Relaxed structures: Fd-3m YPt2(100) on P-42m AgIn5Se8(001)

5 cells of YPt2(100) on 4 of AgIn5Se8(001), with [031] along [010]; the film is strained by −3.7% and −3.7% in the plane and +4.3% along its normal. The learned potential PET-MAD placed the film on the substrate, for up to three pairs of terminations. DFT then relaxed up to 6 Å on each side of the interface, with the rest of the substrate held and the rest of the film rigid, and the same atoms of each slab alone.

The interface (8 Ag, 40 In, 70 Pt, 64 Se and 35 Y atoms), relaxed in r2SCAN+rVV10:
217
Lattice="0 11.6184 0 -11.6184 0 0 0 0 50.4" pbc="T T F"
Ag -0.003 0.003 7.289
Ag -0.003 5.813 7.289
Se -7.252 1.457 7.426
Se -4.375 4.37 7.421
Se -7.252 7.266 7.426
Se -4.375 10.179 7.421
Se -1.731 1.735 7.486
Se -9.887 4.085 7.485
Se -1.731 7.544 7.486
Se -9.887 9.894 7.485
In -5.807 2.91 8.928
In -5.807 8.72 8.928
In -8.605 0.021 8.984
In -11.617 2.909 9.03
In -8.605 5.831 8.984
In -3.013 5.795 8.981
In -11.617 8.718 9.03
In -3.013 11.604 8.981
Se -10.284 1.287 10.659
Se -4.516 1.35 10.681
Se -7.105 4.465 10.683
Se -1.339 4.527 10.659
Se -10.284 7.096 10.659
Se -4.516 7.16 10.681
Se -7.105 10.274 10.683
Se -1.339 10.336 10.659
In -8.714 2.905 11.992
In -2.905 2.905 11.992
In -8.714 8.714 11.992
In -2.905 8.714 11.992
Se -7.115 1.306 13.3
Se -1.306 1.306 13.3
Se -10.313 4.504 13.3
Se -4.504 4.504 13.3
Se -7.115 7.115 13.3
Se -1.306 7.115 13.3
Se -10.313 10.313 13.3
Se -4.504 10.313 13.3
In -8.714 0 14.981
In -2.905 0 14.981
In -5.809 2.905 14.981
In 0 2.905 14.981
In -8.714 5.809 14.981
In -2.905 5.809 14.981
In -5.809 8.714 14.981
In 0 8.714 14.981
Se -10.017 1.601 16.496
Se -4.208 1.601 16.496
Se -7.41 4.208 16.496
Se -1.601 4.208 16.496
Se -10.017 7.41 16.496
Se -4.208 7.41 16.496
Se -7.41 10.017 16.496
Se -1.601 10.017 16.496
Ag -5.809 0 17.859
Ag 0 0 17.859
Ag -5.809 5.809 17.859
Ag 0 5.809 17.859
Se -7.41 1.601 19.223
Se -1.601 1.601 19.223
Se -10.017 4.208 19.223
Se -4.208 4.208 19.223
Se -7.41 7.41 19.223
Se -1.601 7.41 19.223
Se -10.017 10.017 19.223
Se -4.208 10.017 19.223
In -8.714 0 20.738
In -2.905 0 20.738
In -5.809 2.905 20.738
In 0 2.905 20.738
In -8.714 5.809 20.738
In -2.905 5.809 20.738
In -5.809 8.714 20.738
In 0 8.714 20.738
Se -10.313 1.306 22.419
Se -4.504 1.306 22.419
Se -7.115 4.504 22.419
Se -1.306 4.504 22.419
Se -10.313 7.115 22.419
Se -4.504 7.115 22.419
Se -7.115 10.313 22.419
Se -1.306 10.313 22.419
In -8.714 2.905 23.726
In -2.905 2.905 23.726
In -8.714 8.714 23.726
In -2.905 8.714 23.726
Se -6.926 7.085 24.833
Se -10.301 4.585 24.917
Se -1.42 7.06 25.02
Se -4.488 10.244 25.052
Se -1.327 1.407 25.176
Se -4.477 4.402 25.178
Se -7.42 1.343 25.332
Se -9.834 10.166 25.585
In -8.501 5.746 26.361
In -11.607 8.573 26.506
In -0.571 3.575 26.571
In -5.658 8.493 26.652
In -3.087 0.034 26.823
In -5.42 2.499 26.86
In -2.63 5.432 26.903
In -8.474 1.295 27.821
Se -9.942 7.065 28.076
Se -7.514 4.173 28.171
Se -6.675 10.211 28.246
Se -4.356 6.917 28.276
Se -0.847 10.088 28.49
Se -10.93 2.487 28.61
Ag -4.734 0.782 28.912
Y -9.378 9.8 29.1
Y -1.682 1.052 29.429
Ag -7.251 6.737 29.374
Se -2.722 3.695 29.628
Se -1.116 6.765 29.763
Y -9.906 4.729 30.093
Pt -8.131 0.629 30.317
Y -5.468 4.346 30.262
Y -3.082 8.857 30.314
Y -6.223 10.352 31.136
Pt -5.612 1.68 31.323
Pt -3.075 6.103 31.322
Pt -0.891 10.759 31.262
Pt -3.516 11.616 31.336
Pt -0.805 4.713 31.407
Pt -8.003 8.257 31.393
Pt -8.025 3.145 31.522
Pt -5.487 7.37 31.461
Pt -10.19 9.744 31.687
Y -10.369 1.091 31.844
Y -3.119 2.927 32.317
Y -0.476 7.675 32.287
Y -7.706 5.648 32.594
Pt -7.548 0.832 33.045
Pt -4.806 5.233 33.148
Pt -10.536 5.331 33.194
Pt -2.506 9.902 33.22
Pt -1.531 0.748 33.31
Pt -0.203 3.087 33.367
Pt -3.659 7.593 33.468
Pt -9.522 7.801 33.53
Pt -8.249 10.021 33.474
Pt -6.104 2.98 33.57
Y -4.487 0.502 34.07
Y -6.389 8.057 34.199
Y -8.967 3.067 34.328
Y -1.97 5.391 34.283
Y -11.276 10.207 34.305
Pt -8.934 0.236 35.316
Pt -11.312 1.353 35.345
Pt -2.032 2.492 35.287
Pt -6.559 5.025 35.266
Pt -11.312 7.041 35.308
Pt -1.902 8.381 35.338
Pt -4.215 9.526 35.348
Pt -4.314 3.749 35.403
Pt -8.972 5.972 35.384
Pt -6.593 10.775 35.379
Y -6.591 1.945 36.316
Y -11.238 4.268 36.316
Y -4.267 6.592 36.316
Y -8.915 8.915 36.316
Y -1.944 11.239 36.316
Pt -9.495 1.945 37.311
Pt -3.686 1.945 37.311
Pt -8.334 4.268 37.311
Pt -2.524 4.268 37.311
Pt -7.172 6.592 37.311
Pt -1.363 6.592 37.311
Pt -6.01 8.915 37.311
Pt -0.201 8.915 37.311
Pt -10.657 11.239 37.311
Pt -4.848 11.239 37.311
Y -0.787 1.946 38.309
Y -5.434 4.27 38.309
Y -10.081 6.594 38.309
Y -3.11 8.917 38.309
Y -7.758 11.241 38.309
Pt -5.447 1.373 39.242
Pt -10.094 3.697 39.242
Pt -3.123 6.021 39.242
Pt -7.77 8.344 39.242
Pt -0.799 10.668 39.242
Pt -3.127 0.214 39.277
Pt -7.775 2.538 39.277
Pt -0.804 4.862 39.277
Pt -5.451 7.185 39.277
Pt -10.098 9.509 39.277
Y -10.084 0.78 40.391
Y -3.113 3.104 40.391
Y -7.761 5.428 40.391
Y -0.79 7.752 40.391
Y -5.437 10.075 40.391
Pt -7.174 0.773 41.185
Pt -1.363 0.774 41.202
Pt -6.01 3.098 41.202
Pt -0.203 3.097 41.185
Pt -10.658 5.421 41.202
Pt -4.851 5.42 41.185
Pt -9.498 7.744 41.185
Pt -3.687 7.745 41.202
Pt -8.334 10.069 41.202
Pt -2.527 10.068 41.185
Y -4.275 0.785 42.653
Y -8.922 3.109 42.653
Y -1.951 5.433 42.653
Y -6.598 7.757 42.653
Y -11.245 10.08 42.653
Pt -8.957 0.223 43.116
Pt -11.219 1.355 43.133
Pt -1.986 2.547 43.116
Pt -4.248 3.678 43.133
Pt -6.634 4.871 43.116
Pt -8.895 6.002 43.133
Pt -11.281 7.194 43.116
Pt -1.924 8.326 43.133
Pt -4.31 9.518 43.116
Pt -6.571 10.649 43.133

The strained slab of Fd-3m YPt2(100) alone (70 Pt and 35 Y atoms), relaxed in r2SCAN+rVV10:
105
Lattice="0 11.6184 0 -11.6184 0 0 0 0 28" pbc="T T F"
Y -9.414 10.105 7.05
Pt -8.467 0.921 7.637
Y -1.392 1.408 8.137
Y -5.182 4.595 8.272
Y -10.214 3.808 8.478
Y -3.319 8.927 8.607
Pt -1.302 4.196 8.807
Y -6.531 10.889 8.909
Pt -7.868 8.472 8.966
Pt -5.297 1.909 9.111
Pt -0.984 10.47 9.124
Pt -2.895 6.181 9.191
Pt -5.599 7.264 9.208
Pt -3.524 0.057 9.272
Pt -7.771 2.964 9.275
Y -0.22 7.176 9.294
Pt -10.295 9.481 9.405
Y -9.937 0.635 9.955
Y -7.802 5.632 10.238
Y -3.147 3.021 10.493
Pt -11.581 2.868 10.783
Pt -4.797 5.36 11.037
Pt -1.42 0.749 11.109
Pt -10.656 5.331 11.061
Pt -7.241 0.836 11.153
Pt -9.454 7.716 11.229
Pt -8.37 10.07 11.214
Pt -3.681 7.706 11.28
Pt -2.592 10.048 11.268
Pt -6.112 3.137 11.368
Y -6.431 8.074 11.9
Y -4.465 0.488 11.984
Y -1.866 5.595 12.036
Y -11.407 9.943 12.038
Y -8.969 3.103 12.123
Pt -8.983 0.23 13.123
Pt -11.294 1.402 13.133
Pt -1.951 2.626 13.08
Pt -6.564 5.075 13.109
Pt -11.278 7.158 13.132
Pt -4.302 3.775 13.223
Pt -8.977 5.987 13.188
Pt -1.985 8.368 13.239
Pt -4.292 9.497 13.231
Pt -6.662 10.717 13.222
Y -6.603 1.975 14.138
Y -11.25 4.299 14.138
Y -4.279 6.622 14.138
Y -8.926 8.946 14.138
Y -1.955 11.27 14.138
Pt -9.507 1.975 15.133
Pt -3.698 1.975 15.133
Pt -8.345 4.299 15.133
Pt -2.536 4.299 15.133
Pt -7.184 6.622 15.133
Pt -1.374 6.622 15.133
Pt -6.022 8.946 15.133
Pt -0.212 8.946 15.133
Pt -10.669 11.27 15.133
Pt -4.86 11.27 15.133
Y -0.798 1.977 16.131
Y -5.446 4.3 16.131
Y -10.093 6.624 16.131
Y -3.122 8.948 16.131
Y -7.769 11.271 16.131
Pt -3.139 0.245 17.098
Pt -5.458 1.404 17.064
Pt -7.786 2.568 17.098
Pt -10.106 3.728 17.064
Pt -0.815 4.892 17.098
Pt -3.135 6.051 17.064
Pt -5.463 7.216 17.098
Pt -7.782 8.375 17.064
Pt -10.11 9.54 17.098
Pt -0.811 10.699 17.064
Y -10.096 0.811 18.212
Y -3.125 3.135 18.212
Y -7.772 5.458 18.212
Y -0.801 7.782 18.212
Y -5.449 10.106 18.212
Pt -7.186 0.803 19.007
Pt -1.375 0.804 19.024
Pt -6.022 3.128 19.024
Pt -0.215 3.127 19.007
Pt -10.669 5.452 19.024
Pt -4.862 5.451 19.007
Pt -9.51 7.774 19.007
Pt -3.698 7.775 19.024
Pt -8.346 10.099 19.024
Pt -2.538 10.098 19.007
Y -4.286 0.816 20.475
Y -8.934 3.14 20.475
Y -1.963 5.463 20.475
Y -6.61 7.787 20.475
Y -11.257 10.111 20.475
Pt -8.969 0.254 20.937
Pt -1.998 2.578 20.937
Pt -6.645 4.901 20.937
Pt -11.293 7.225 20.937
Pt -4.322 9.549 20.937
Pt -11.23 1.385 20.955
Pt -4.259 3.709 20.955
Pt -8.907 6.033 20.955
Pt -1.936 8.356 20.955
Pt -6.583 10.68 20.955

The interface (8 Ag, 40 In, 70 Pt, 64 Se and 35 Y atoms), relaxed in r2SCAN+rVV10:
217
Lattice="0 11.6184 0 -11.6184 0 0 0 0 50.4" pbc="T T F"
Ag -0.003 0.003 7.129
Ag -0.003 5.813 7.129
Se -7.252 1.457 7.266
Se -1.731 1.735 7.326
Se -9.887 4.085 7.325
Se -4.375 4.37 7.261
Se -7.252 7.266 7.266
Se -1.731 7.544 7.326
Se -9.887 9.894 7.325
Se -4.375 10.179 7.261
In -8.605 0.021 8.824
In -5.807 2.91 8.768
In -8.605 5.831 8.824
In -3.013 5.795 8.821
In -5.807 8.72 8.768
In -3.013 11.604 8.821
In -11.617 2.909 8.87
In -11.617 8.718 8.87
Se -10.284 1.287 10.499
Se -4.516 1.35 10.521
Se -7.105 4.465 10.523
Se -1.339 4.527 10.499
Se -10.284 7.096 10.499
Se -4.516 7.16 10.521
Se -7.105 10.274 10.523
Se -1.339 10.336 10.499
In -8.714 2.905 11.833
In -2.905 2.905 11.833
In -8.714 8.714 11.833
In -2.905 8.714 11.833
Se -7.115 1.306 13.14
Se -1.306 1.306 13.14
Se -10.313 4.504 13.14
Se -4.504 4.504 13.14
Se -7.115 7.115 13.14
Se -1.306 7.115 13.14
Se -10.313 10.313 13.14
Se -4.504 10.313 13.14
In -8.714 0 14.821
In -2.905 0 14.821
In -5.809 2.905 14.821
In 0 2.905 14.821
In -8.714 5.809 14.821
In -2.905 5.809 14.821
In -5.809 8.714 14.821
In 0 8.714 14.821
Se -10.017 1.601 16.336
Se -4.208 1.601 16.336
Se -7.41 4.208 16.336
Se -1.601 4.208 16.336
Se -10.017 7.41 16.336
Se -4.208 7.41 16.336
Se -7.41 10.017 16.336
Se -1.601 10.017 16.336
Ag -5.809 0 17.699
Ag 0 0 17.699
Ag -5.809 5.809 17.699
Ag 0 5.809 17.699
Se -7.41 1.601 19.063
Se -1.601 1.601 19.063
Se -10.017 4.208 19.063
Se -4.208 4.208 19.063
Se -7.41 7.41 19.063
Se -1.601 7.41 19.063
Se -10.017 10.017 19.063
Se -4.208 10.017 19.063
In -8.714 0 20.578
In -2.905 0 20.578
In -5.809 2.905 20.578
In 0 2.905 20.578
In -8.714 5.809 20.578
In -2.905 5.809 20.578
In -5.809 8.714 20.578
In 0 8.714 20.578
Se -10.313 1.306 22.259
Se -4.504 1.306 22.259
Se -7.115 4.504 22.259
Se -1.306 4.504 22.259
Se -10.313 7.115 22.259
Se -4.504 7.115 22.259
Se -7.115 10.313 22.259
Se -1.306 10.313 22.259
In -8.714 2.905 23.566
In -2.905 2.905 23.566
In -8.714 8.714 23.566
In -2.905 8.714 23.566
Se -4.477 4.65 24.843
Se -10.293 10.284 24.825
Se -10.409 4.41 24.906
Se -7.239 7.013 24.88
Se -1.242 7.215 24.927
Se -7.047 1.482 24.994
Se -4.306 10.308 25.044
Se -1.7 1.312 25.211
In -5.798 8.668 26.326
In -8.65 11.519 26.394
In -0.039 2.742 26.549
In -2.816 5.88 26.498
In -5.979 3.349 26.584
In -9.031 5.989 26.561
In -0.448 9.167 26.814
In -2.675 11.093 27.397
Se -10.591 0.773 27.969
Se -4.593 7.102 28.001
Se -7.155 10.125 28.015
Se -7.956 4.187 28.12
Se -1.144 4.618 28.097
Se -9.956 7.782 28.145
Se -4.497 2.406 28.46
Ag -5.262 11.566 28.908
Ag -6.66 6.241 29.549
Se -1.753 8.678 29.806
Pt -7.967 8.626 30.05
Pt -10.014 1.794 30.091
Pt -0.763 6.035 30.141
Pt -2.944 10.868 30.103
Pt -5.324 3.916 30.209
Y -2.487 3.69 30.457
Y -4.936 8.747 30.465
Y -7.215 1.811 30.606
Y -9.59 6.255 30.584
Y -0.142 11.131 30.589
Pt -4.945 0.114 31.735
Pt -0.206 8.121 31.81
Pt -7.303 10.568 31.818
Pt -2.626 1.233 31.866
Pt -0.263 2.471 31.886
Pt -9.586 3.573 31.921
Pt -7.24 4.803 31.9
Pt -4.987 6.001 31.866
Pt -2.649 7.206 31.853
Pt -9.648 9.595 31.881
Y -7.32 7.712 32.694
Y -9.581 0.732 32.837
Y -4.92 3.062 32.829
Y -0.375 5.337 32.815
Y -2.674 10.017 32.801
Pt -6.772 0.939 33.572
Pt -9.135 5.553 33.648
Pt -11.527 10.157 33.638
Pt -2.164 3.196 33.658
Pt -4.502 7.891 33.654
Pt -3.278 5.583 33.92
Pt -10.257 7.888 33.942
Pt -0.964 0.914 33.972
Pt -7.928 3.264 33.996
Pt -5.611 10.255 33.961
Y -3.802 0.77 34.844
Y -10.77 3.099 34.842
Y -6.144 5.447 34.797
Y -1.476 7.744 34.793
Y -8.442 10.051 34.815
Pt -10.753 0.15 35.781
Pt -8.429 1.312 35.781
Pt -6.105 2.474 35.781
Pt -3.782 3.635 35.781
Pt -1.458 4.797 35.781
Pt -10.753 5.959 35.781
Pt -8.429 7.121 35.781
Pt -6.105 8.283 35.781
Pt -3.782 9.445 35.781
Pt -1.458 10.607 35.781
Y -1.458 1.893 36.776
Y -8.429 4.216 36.776
Y -3.782 6.54 36.776
Y -10.753 8.864 36.776
Y -6.105 11.187 36.776
Pt -10.172 1.893 37.771
Pt -4.362 1.893 37.771
Pt -11.334 4.216 37.771
Pt -5.524 4.216 37.771
Pt -6.686 6.54 37.771
Pt -0.877 6.54 37.771
Pt -7.848 8.864 37.771
Pt -2.039 8.864 37.771
Pt -9.01 11.187 37.771
Pt -3.201 11.187 37.771
Y -7.222 1.917 38.71
Y -2.574 4.24 38.71
Y -9.545 6.564 38.71
Y -4.898 8.888 38.71
Y -0.251 11.211 38.71
Pt -2.444 1.41 39.599
Pt -9.415 3.734 39.599
Pt -4.768 6.057 39.599
Pt -0.12 8.381 39.599
Pt -7.091 10.705 39.599
Pt -4.77 0.225 39.882
Pt -0.123 2.548 39.882
Pt -7.094 4.872 39.882
Pt -2.446 7.196 39.882
Pt -9.417 9.519 39.882
Y -9.564 0.728 40.668
Y -4.917 3.052 40.668
Y -0.269 5.376 40.668
Y -7.24 7.699 40.668
Y -2.593 10.023 40.668
Pt -0.848 0.703 41.697
Pt -6.649 0.771 41.719
Pt -7.819 3.026 41.697
Pt -2.002 3.094 41.719
Pt -3.172 5.35 41.697
Pt -8.973 5.418 41.719
Pt -10.143 7.674 41.697
Pt -4.325 7.742 41.719
Pt -5.495 9.997 41.697
Pt -11.296 10.065 41.719
Y -3.868 0.669 42.777
Y -10.839 2.993 42.777
Y -6.191 5.317 42.777
Y -1.544 7.64 42.777
Y -8.515 9.964 42.777
Pt -8.847 1.081 43.279
Pt -4.2 3.405 43.279
Pt -11.171 5.728 43.279
Pt -6.524 8.052 43.279
Pt -1.876 10.376 43.279

The strained slab of Fd-3m YPt2(100) alone (70 Pt and 35 Y atoms), relaxed in r2SCAN+rVV10:
105
Lattice="0 11.6184 0 -11.6184 0 0 0 0 26.88" pbc="T T F"
Pt -10.002 1.482 6.982
Pt -5.355 3.806 6.982
Pt -0.708 6.128 6.983
Pt -7.679 8.451 6.984
Pt -3.031 10.776 6.983
Y -7.224 1.734 7.435
Y -2.577 4.058 7.437
Y -9.548 6.382 7.438
Y -4.9 8.706 7.437
Y -0.252 11.029 7.435
Pt -4.969 0.212 8.505
Pt -2.708 1.353 8.486
Pt -0.322 2.535 8.505
Pt -9.68 3.677 8.486
Pt -7.292 4.859 8.505
Pt -5.032 6.002 8.486
Pt -2.644 7.183 8.505
Pt -0.384 8.325 8.486
Pt -9.615 9.506 8.506
Pt -7.355 10.648 8.486
Y -9.58 0.636 9.531
Y -4.934 2.959 9.532
Y -0.286 5.283 9.533
Y -7.256 7.607 9.533
Y -2.608 9.931 9.532
Pt -0.844 0.582 10.305
Pt -7.816 2.906 10.305
Pt -3.169 5.229 10.305
Pt -10.14 7.553 10.306
Pt -5.491 9.877 10.306
Pt -6.649 0.57 10.579
Pt -2.001 2.893 10.579
Pt -8.972 5.217 10.58
Pt -4.325 7.541 10.58
Pt -11.296 9.864 10.579
Y -3.789 0.665 11.51
Y -10.76 2.989 11.51
Y -6.113 5.313 11.51
Y -1.466 7.637 11.51
Y -8.437 9.961 11.51
Pt -10.787 0.142 12.444
Pt -8.464 1.304 12.444
Pt -6.14 2.466 12.444
Pt -3.816 3.628 12.444
Pt -1.493 4.79 12.444
Pt -10.787 5.951 12.444
Pt -8.464 7.113 12.444
Pt -6.14 8.275 12.444
Pt -3.816 9.437 12.444
Pt -1.493 10.599 12.444
Y -1.493 1.885 13.439
Y -8.464 4.209 13.439
Y -3.816 6.532 13.439
Y -10.787 8.856 13.439
Y -6.14 11.18 13.439
Pt -10.206 1.885 14.434
Pt -4.397 1.885 14.434
Pt -11.368 4.209 14.434
Pt -5.559 4.209 14.434
Pt -6.721 6.532 14.434
Pt -0.912 6.532 14.434
Pt -7.883 8.856 14.434
Pt -2.074 8.856 14.434
Pt -9.045 11.18 14.434
Pt -3.235 11.18 14.434
Y -7.257 1.909 15.374
Y -2.609 4.233 15.374
Y -9.58 6.556 15.374
Y -4.933 8.88 15.374
Y -0.285 11.204 15.374
Pt -2.479 1.402 16.262
Pt -9.45 3.726 16.262
Pt -4.803 6.05 16.262
Pt -0.155 8.373 16.262
Pt -7.126 10.697 16.262
Pt -4.805 0.217 16.545
Pt -0.157 2.54 16.545
Pt -7.128 4.864 16.545
Pt -2.481 7.188 16.545
Pt -9.452 9.511 16.545
Y -9.599 0.72 17.332
Y -4.951 3.044 17.332
Y -0.304 5.368 17.332
Y -7.275 7.691 17.332
Y -2.628 10.015 17.332
Pt -0.883 0.695 18.361
Pt -6.684 0.763 18.383
Pt -7.854 3.018 18.361
Pt -2.036 3.086 18.383
Pt -3.206 5.342 18.361
Pt -9.007 5.41 18.383
Pt -10.177 7.666 18.361
Pt -4.36 7.734 18.383
Pt -5.53 9.989 18.361
Pt -11.331 10.057 18.383
Y -3.902 0.661 19.441
Y -10.873 2.985 19.441
Y -6.226 5.309 19.441
Y -1.579 7.633 19.441
Y -8.55 9.956 19.441
Pt -8.882 1.073 19.943
Pt -4.235 3.397 19.943
Pt -11.206 5.721 19.943
Pt -6.559 8.044 19.943
Pt -1.911 10.368 19.943

The interface (8 Ag, 40 In, 70 Pt, 64 Se and 35 Y atoms), relaxed in r2SCAN+rVV10:
217
Lattice="0 11.6184 0 -11.6184 0 0 0 0 50.4" pbc="T T F"
Ag -0.003 0.003 7.164
Ag -0.003 5.813 7.164
Se -7.252 1.457 7.301
Se -4.375 4.37 7.296
Se -7.252 7.266 7.301
Se -4.375 10.179 7.296
Se -1.731 1.735 7.361
Se -9.887 4.085 7.36
Se -1.731 7.544 7.361
Se -9.887 9.894 7.36
In -5.807 2.91 8.802
In -5.807 8.72 8.802
In -8.605 0.021 8.859
In -11.617 2.909 8.905
In -8.605 5.831 8.859
In -3.013 5.795 8.856
In -11.617 8.718 8.905
In -3.013 11.604 8.856
Se -10.284 1.287 10.534
Se -1.339 4.527 10.534
Se -10.284 7.096 10.534
Se -1.339 10.336 10.534
Se -4.516 1.35 10.556
Se -7.105 4.465 10.558
Se -4.516 7.16 10.556
Se -7.105 10.274 10.558
In -8.714 2.905 11.867
In -2.905 2.905 11.867
In -8.714 8.714 11.867
In -2.905 8.714 11.867
Se -7.115 1.306 13.174
Se -1.306 1.306 13.174
Se -10.313 4.504 13.174
Se -4.504 4.504 13.174
Se -7.115 7.115 13.174
Se -1.306 7.115 13.174
Se -10.313 10.313 13.174
Se -4.504 10.313 13.174
In -8.714 0 14.856
In -2.905 0 14.856
In -5.809 2.905 14.856
In 0 2.905 14.856
In -8.714 5.809 14.856
In -2.905 5.809 14.856
In -5.809 8.714 14.856
In 0 8.714 14.856
Se -10.017 1.601 16.371
Se -4.208 1.601 16.371
Se -7.41 4.208 16.371
Se -1.601 4.208 16.371
Se -10.017 7.41 16.371
Se -4.208 7.41 16.371
Se -7.41 10.017 16.371
Se -1.601 10.017 16.371
Ag -5.809 0 17.734
Ag 0 0 17.734
Ag -5.809 5.809 17.734
Ag 0 5.809 17.734
Se -7.41 1.601 19.097
Se -1.601 1.601 19.097
Se -10.017 4.208 19.097
Se -4.208 4.208 19.097
Se -7.41 7.41 19.097
Se -1.601 7.41 19.097
Se -10.017 10.017 19.097
Se -4.208 10.017 19.097
In -8.714 0 20.612
In -2.905 0 20.612
In -5.809 2.905 20.612
In 0 2.905 20.612
In -8.714 5.809 20.612
In -2.905 5.809 20.612
In -5.809 8.714 20.612
In 0 8.714 20.612
Se -10.313 1.306 22.294
Se -4.504 1.306 22.294
Se -7.115 4.504 22.294
Se -1.306 4.504 22.294
Se -10.313 7.115 22.294
Se -4.504 7.115 22.294
Se -7.115 10.313 22.294
Se -1.306 10.313 22.294
In -8.714 2.905 23.601
In -2.905 2.905 23.601
In -8.714 8.714 23.601
In -2.905 8.714 23.601
Se -7.003 1.383 24.813
Se -1.414 1.192 24.942
Se -4.182 4.718 24.884
Se -10.286 10.424 24.888
Se -7.451 6.932 24.987
Se -1.209 7.299 25.014
Se -4.532 10.236 24.962
Se -10.079 4.223 25.432
In -6.137 3.52 26.326
In -5.779 8.343 26.363
In -8.706 0.287 26.565
In -0.169 9.161 26.648
In -3.028 0.022 26.697
In -0.027 2.586 26.688
In -2.603 5.834 26.683
In -8.157 5.204 27.399
Se -7.625 9.72 27.668
Se -4.364 1.973 27.78
Ag -5.957 11.614 28.099
Se -10.898 0.601 28.248
Se -4.57 6.755 28.203
Se -10.647 7.393 28.207
Se -1.308 4.216 28.311
Se -2.174 9.778 28.329
Se -7.831 2.176 28.545
Ag -7.745 6.783 29.703
Pt -9.855 2.372 29.928
Y -10.656 5.152 30.03
Pt -2.868 0.179 30.142
Pt -5.375 5.132 30.063
Pt -0.699 7.513 30.147
Pt -7.479 9.591 30.114
Y -3.294 3.074 30.242
Pt -7.818 4.082 30.258
Pt -2.893 6.049 30.344
Pt -9.847 8.507 30.286
Pt -0.732 1.698 30.353
Pt -5.238 10.764 30.548
Y -0.393 10.436 30.653
Y -5.013 7.999 30.842
Y -7.425 0.982 31.065
Pt -5.784 3.369 32.087
Pt -9.241 10.357 32.105
Pt -4.439 1.109 32.158
Pt -11.444 3.435 32.171
Pt -6.867 5.712 32.24
Pt -1.025 5.744 32.24
Pt -2.27 8.017 32.171
Pt -10.388 1.09 32.283
Pt -7.9 8.144 32.305
Pt -3.358 10.387 32.369
Y -1.672 1.175 32.946
Y -8.712 3.578 32.906
Y -3.908 5.553 32.937
Y -10.87 7.91 32.857
Y -6.222 10.277 33.202
Pt -8.478 0.462 34.046
Pt -6.189 1.635 34.146
Pt -3.914 2.873 34.094
Pt -10.842 5.155 34.147
Pt -6.104 7.411 34.115
Pt -1.459 9.734 34.07
Pt -1.521 3.957 34.21
Pt -8.504 6.366 34.248
Pt -10.803 10.946 34.241
Pt -3.807 8.614 34.28
Y -10.867 2.188 35.084
Y -6.273 4.51 35.065
Y -1.591 6.862 35.078
Y -8.623 9.169 35.105
Y -3.874 11.522 35.115
Pt -7.985 2.211 36.133
Pt -2.176 2.211 36.133
Pt -9.147 4.535 36.133
Pt -3.338 4.535 36.133
Pt -10.309 6.858 36.133
Pt -4.499 6.858 36.133
Pt -11.47 9.182 36.133
Pt -5.661 9.182 36.133
Pt -6.823 11.506 36.133
Pt -1.014 11.506 36.133
Y -5.08 2.211 37.128
Y -0.433 4.535 37.128
Y -7.404 6.858 37.128
Y -2.757 9.182 37.128
Y -9.728 11.506 37.128
Pt -2.924 0.341 37.96
Pt -9.895 2.664 37.96
Pt -5.248 4.988 37.96
Pt -0.601 7.311 37.96
Pt -7.572 9.635 37.96
Pt -0.611 1.536 38.271
Pt -7.582 3.86 38.271
Pt -2.935 6.184 38.271
Pt -9.906 8.507 38.271
Pt -5.258 10.831 38.271
Y -7.464 1.174 39.157
Y -2.817 3.498 39.157
Y -9.788 5.822 39.157
Y -5.141 8.145 39.157
Y -0.493 10.469 39.157
Pt -4.585 1.315 39.812
Pt -11.556 3.639 39.812
Pt -6.909 5.963 39.812
Pt -2.262 8.286 39.812
Pt -9.233 10.61 39.812
Pt -10.544 1.145 40.441
Pt -5.897 3.469 40.441
Pt -1.249 5.792 40.441
Pt -8.22 8.116 40.441
Pt -3.573 10.44 40.441
Y -2.027 1.065 41.206
Y -8.998 3.389 41.206
Y -4.351 5.713 41.206
Y -11.322 8.036 41.206
Y -6.674 10.36 41.206
Pt -7.992 1.066 42.121
Pt -3.345 3.389 42.121
Pt -10.316 5.713 42.121
Pt -5.668 8.037 42.121
Pt -1.021 10.36 42.121
Pt -5.053 0.657 42.36
Pt -0.406 2.981 42.36
Pt -7.377 5.304 42.36
Pt -2.73 7.628 42.36
Pt -9.701 9.951 42.36
Y -10.807 0.704 43.261
Y -6.16 3.028 43.261
Y -1.513 5.351 43.261
Y -8.484 7.675 43.261
Y -3.837 9.999 43.261
